Relaxed structures: Fm-3m Ag(100) on Cmcm CrB(010)

1 cell of Ag(100) on 1 of CrB(010), with [01-1] along [001]; the film is strained by +0.6% and +0.4% in the plane and −0.8% along its normal. The learned potential PET-MAD placed the film on the substrate, for up to three pairs of terminations. DFT then relaxed up to 6 Å on each side of the interface, with the rest of the substrate held and the rest of the film rigid, and the same atoms of each slab alone.

The interface (6 Ag, 6 B and 6 Cr atoms), relaxed in r2SCAN+rVV10:
18
Lattice="2.8986 0 0 0 2.9047 0 0 0 35.84" pbc="T T F"
Cr 2.173 2.903 7.015
B 0.725 1.45 7.445
B 2.174 1.452 8.531
Cr 0.726 0.002 9.177
Cr 2.175 1.453 10.78
B 0.725 0 11.403
B 2.174 0 12.42
Cr 0.725 1.452 13.054
Cr 2.174 0 14.658
B 0.725 1.452 15.32
B 2.174 1.452 16.336
Cr 0.725 0 16.858
Ag 2.174 1.452 18.833
Ag 0.725 2.903 20.806
Ag 2.174 1.449 22.812
Ag 0.725 2.901 24.839
Ag 2.171 1.446 26.873
Ag 0.721 2.901 28.865

The strained slab of Fm-3m Ag(100) alone (6 Ag atoms), relaxed in r2SCAN+rVV10:
6
Lattice="2.8986 0 0 0 2.9047 0 0 0 24" pbc="T T F"
Ag 2.174 1.447 6.967
Ag 0.725 2.899 8.942
Ag 2.175 1.446 10.965
Ag 0.726 2.898 13.012
Ag 2.172 1.444 15.045
Ag 0.722 2.898 17.037

The interface (6 Ag, 6 B and 6 Cr atoms), relaxed in r2SCAN+rVV10:
18
Lattice="2.8986 0 0 0 2.9047 0 0 0 35.84" pbc="T T F"
B 2.176 0 6.793
Cr 0.727 1.452 7.144
Cr 2.174 2.903 8.87
B 0.724 1.451 9.421
B 2.173 1.452 10.479
Cr 0.725 0 11.096
Cr 2.174 1.453 12.724
B 0.725 0.001 13.352
B 2.174 0.001 14.369
Cr 0.725 1.453 14.981
Cr 2.175 0.003 16.619
B 0.725 1.455 17.127
Ag 2.174 1.457 19.037
Ag 0.724 0.007 21.043
Ag 2.173 1.461 23.048
Ag 0.723 0.008 25.066
Ag 2.169 1.458 27.1
Ag 0.719 0.008 29.092

The slab of Cmcm CrB(010) alone (6 B and 6 Cr atoms), relaxed in r2SCAN+rVV10:
12
Lattice="2.8986 0 0 0 2.9047 0 0 0 24" pbc="T T F"
B 2.176 0 6.885
Cr 0.727 1.452 7.237
Cr 2.174 2.903 8.962
B 0.724 1.451 9.513
B 2.173 1.452 10.571
Cr 0.725 0 11.189
Cr 2.174 1.452 12.82
B 0.725 0 13.445
B 2.174 0 14.469
Cr 0.725 1.452 15.069
Cr 2.174 0 16.751
B 0.725 1.452 17.183
